Relaxed crystal structures

Ba3Fe2PoO5 (P4/mmm), relaxed in r2SCAN:
{"group": "P4/mmm", "cell": {"a": 4.061, "c": 12.178}, "sites": [["Ba", "1a", 0, 0, 0], ["Ba", "2g", 0, 0, 0.3215], ["Fe", "2h", 0.5, 0.5, 0.1538], ["Po", "1d", 0.5, 0.5, 0.5], ["O", "1c", 0.5, 0.5, 0], ["O", "4i", 0, 0.5, 0.1767]]}

Ba3GeO5 (I4/mcm), no spin, relaxed in r2SCAN:
{"group": "I4/mcm", "cell": {"a": 7.32, "c": 11.636}, "sites": [["Ba", "4a", 0, 0, 0.25], ["Ba", "8h", 0.6818, 0.1818, 0], ["Ge", "4b", 0, 0.5, 0.25], ["O", "4c", 0, 0, 0], ["O", "16l", 0.1348, 0.6348, 0.1576]]}

Ba3Fe2O8 (C2/m), relaxed in r2SCAN:
{"group": "C2/m", "cell": {"a": 9.826, "b": 5.715, "c": 7.847, "beta": 113.5}, "sites": [["Ba", "2a", 0, 0, 0], ["Ba", "4i", 0.2068, 0, 0.6221], ["Fe", "4i", 0.4073, 0, 0.2189], ["O", "4i", 0.2681, 0, 0.2951], ["O", "4i", 0.3093, 0, 0.985], ["O", "8j", 0.0251, 0.2689, 0.3081]]}

Ba3Fe3O8 (P-3m1), relaxed in r2SCAN:
{"group": "P-3m1", "cell": {"a": 5.711, "c": 7.381}, "sites": [["Ba", "1a", 0, 0, 0], ["Ba", "2d", "1/3", "2/3", 0.3435], ["Fe", "1b", 0, 0, 0.5], ["Fe", "2d", "1/3", "2/3", 0.7705], ["O", "2d", "1/3", "2/3", 0.007], ["O", "6i", 0.1636, 0.8364, 0.6671]]}

Ba5Fe2Po2O6 (I4/mmm), relaxed in r2SCAN:
{"group": "I4/mmm", "cell": {"a": 4.11, "c": 38.116}, "sites": [["Ba", "2b", 0, 0, 0.5], ["Ba", "4e", 0, 0, 0.3864], ["Ba", "4e", 0, 0, 0.2886], ["Po", "4e", 0, 0, 0.0571], ["Fe", "4e", 0, 0, 0.1687], ["O", "8g", 0, 0.5, 0.1603], ["O", "4e", 0, 0, 0.2178]]}

Ba4Fe2Po2O11 (Cm), relaxed in r2SCAN:
{"group": "Cm", "cell": {"a": 10.477, "b": 6.057, "c": 10.677, "beta": 109.48}, "sites": [["Ba", "2a", 0.99, 0, 0], ["Ba", "2a", 0.7508, 0, 0.242], ["Ba", "2a", 0.2789, 0, 0.7686], ["Ba", "2a", 0.5206, 0, 0.5039], ["Po", "2a", 0.1392, 0, 0.375], ["Po", "2a", 0.8994, 0, 0.6326], ["Fe", "2a", 0.395, 0, 0.167], ["Fe", "2a", 0.6305, 0, 0.8441], ["O", "2a", 0.4251, 0, 1.0105], ["O", "2a", 0.7503, 0, 0.01], ["O", "2a", 0.2271, 0, 0.1984], ["O", "4b", 0.4921, 0.2413, 0.2727], ["O", "2a", 0.0573, 0, 0.5363], ["O", "4b", 0.2884, 0.2495, 0.4892], ["O", "2a", 0.7433, 0, 0.7335], ["O", "4b", 0.5166, 0.2477, 0.7825]]}

Ba2Fe2O5 (P21), relaxed in r2SCAN:
{"group": "P2_1", "cell": {"a": 10.197, "b": 5.722, "c": 6.186, "beta": 126.65}, "sites": [["Ba", "2a", 0.6959, 0.0217, -0.0027], ["Ba", "2a", 0.2077, 0, 0.4064], ["Fe", "2a", 0.53, 0.0029, 0.3359], ["Fe", "2a", 0.9786, 0.9774, 0.6537], ["O", "2a", 0.7524, 1.0077, 0.4889], ["O", "2a", 1.034, 0.2756, 0.6059], ["O", "2a", 0.4916, 0.2586, 0.482], ["O", "2a", 0.4048, -0.0285, -0.0261], ["O", "2a", 0.0721, 0.7942, 0.9473]]}

Ba2Fe2O5 (P-6m2), relaxed in r2SCAN:
{"group": "P-6m2", "cell": {"a": 5.803, "c": 9.893}, "sites": [["Ba", "2g", 0, 0, 0.3065], ["Ba", "1e", "2/3", "1/3", 0], ["Ba", "1d", "1/3", "2/3", 0.5], ["Fe", "2h", "1/3", "2/3", 0.1821], ["Fe", "2i", "2/3", "1/3", 0.3644], ["O", "1c", "1/3", "2/3", 0], ["O", "6n", 0.5063, 0.4937, 0.2448], ["O", "3k", 0.8212, 0.1788, 0.5]]}
